Relaxed structures from a DFT study of NF3 adsorbed on bare rutile TiO2(110)

They can include metastable forms and reference structures, such as a clean host or a free molecule. Learned potentials proposed many of the starting structures, and made any amorphous part.

A slab (F3H12NO78Ti36), relaxed in r2SCAN+rVV10 with the first 54 atoms held:
130
Lattice="10.9719 0 0 3.3121 10.4601 0 0 0 27" pbc="T T F"
H 0.693 0.504 5
H 3.074 2.247 5
H 5.455 3.991 5
H 7.835 5.734 5
H 10.216 7.477 5
H 12.597 9.221 5
H 6.201 1.511 5.433
O 2.484 1.582 5.391
O 4.865 3.325 5.391
H 8.581 3.255 5.433
H 10.962 4.998 5.433
O 7.245 5.068 5.391
H 2.371 6.741 5.433
O 9.626 6.812 5.391
H 4.751 8.485 5.433
O 12.007 8.555 5.391
H 7.132 10.228 5.433
O 3.415 10.299 5.391
O 6.676 0.872 6.001
O 9.057 2.615 6.001
O 11.438 4.358 6.001
O 2.846 6.102 6.001
O 5.227 7.845 6.001
O 7.608 9.588 6.001
Ti 0 0 7.27
Ti 5.486 0 7.27
O 9.032 0.152 7.27
O 4.321 1.591 7.27
Ti 2.381 1.743 7.27
Ti 7.867 1.743 7.27
O 11.413 1.895 7.27
O 6.701 3.335 7.27
Ti 4.761 3.487 7.27
Ti 10.247 3.487 7.27
O 2.821 3.639 7.27
O 9.082 5.078 7.27
Ti 1.656 5.23 7.27
Ti 7.142 5.23 7.27
O 5.202 5.382 7.27
O 11.463 6.821 7.27
Ti 4.037 6.973 7.27
Ti 9.523 6.973 7.27
O 7.583 7.125 7.27
O 2.871 8.565 7.27
Ti 6.417 8.717 7.27
Ti 11.903 8.717 7.27
O 9.963 8.869 7.27
O 5.252 10.308 7.27
O 6.676 0.872 8.538
O 9.057 2.615 8.538
O 11.438 4.358 8.538
O 2.846 6.102 8.538
O 5.227 7.845 8.538
O 7.608 9.588 8.538
O 2.397 1.726 9.309
O 4.783 3.474 9.306
O 7.163 5.217 9.308
O 9.544 6.96 9.306
O 11.93 8.707 9.31
O 3.333 10.446 9.313
Ti 1.222 0.83 10.483
Ti 3.605 2.576 10.459
O 2.433 4.178 10.549
Ti 5.99 4.321 10.467
O 4.814 5.921 10.55
Ti 8.373 6.067 10.467
O 7.197 7.665 10.55
Ti 10.757 7.814 10.46
O 9.576 9.409 10.55
Ti 13.14 9.557 10.485
O 8.643 0.693 10.554
O 4.74 1.029 10.562
O 11.025 2.437 10.554
O 7.12 2.773 10.563
O 9.502 4.517 10.563
O 11.883 6.26 10.563
O 3.291 8.002 10.568
O 5.673 9.745 10.567
Ti 6.707 0.84 10.685
Ti 9.089 2.582 10.685
Ti 11.468 4.327 10.685
Ti 2.877 6.07 10.685
Ti 5.26 7.811 10.685
Ti 7.639 9.557 10.685
O 2.398 1.74 11.842
O 4.775 3.479 11.843
O 7.157 5.224 11.845
O 9.538 6.968 11.844
O 11.913 8.709 11.845
O 3.327 10.455 11.86
O 6.695 0.854 12.529
O 9.079 2.597 12.527
O 11.459 4.342 12.53
O 2.869 6.076 12.529
O 5.255 7.82 12.526
O 7.633 9.567 12.529
Ti 2.402 1.733 13.635
Ti 4.779 3.474 13.637
Ti 7.162 5.216 13.639
Ti 9.542 6.963 13.637
Ti 11.922 8.703 13.639
Ti 3.333 10.447 13.683
O 2.859 8.581 13.937
O 5.254 10.338 13.945
O 9.074 0.095 13.965
O 4.312 1.619 13.958
Ti 7.88 1.731 14.009
O 11.469 1.848 13.967
O 6.69 3.361 13.956
Ti 10.264 3.477 14.01
O 2.872 3.586 13.969
O 9.072 5.105 13.957
Ti 1.673 5.216 14.017
O 5.253 5.327 13.968
O 11.451 6.847 13.959
Ti 4.056 6.953 14.007
O 7.632 7.069 13.969
Ti 6.44 8.7 14.009
O 10.011 8.813 13.97
Ti 8.816 10.446 14.017
O 6.695 0.859 15.078
O 9.069 2.607 15.071
O 11.454 4.344 15.079
O 2.864 6.092 15.078
O 5.239 7.837 15.07
O 7.622 9.576 15.078
N 3.312 10.384 16.241
F 13.347 9.521 16.758
F 10.681 1.097 16.87
F 4.462 9.989 16.857
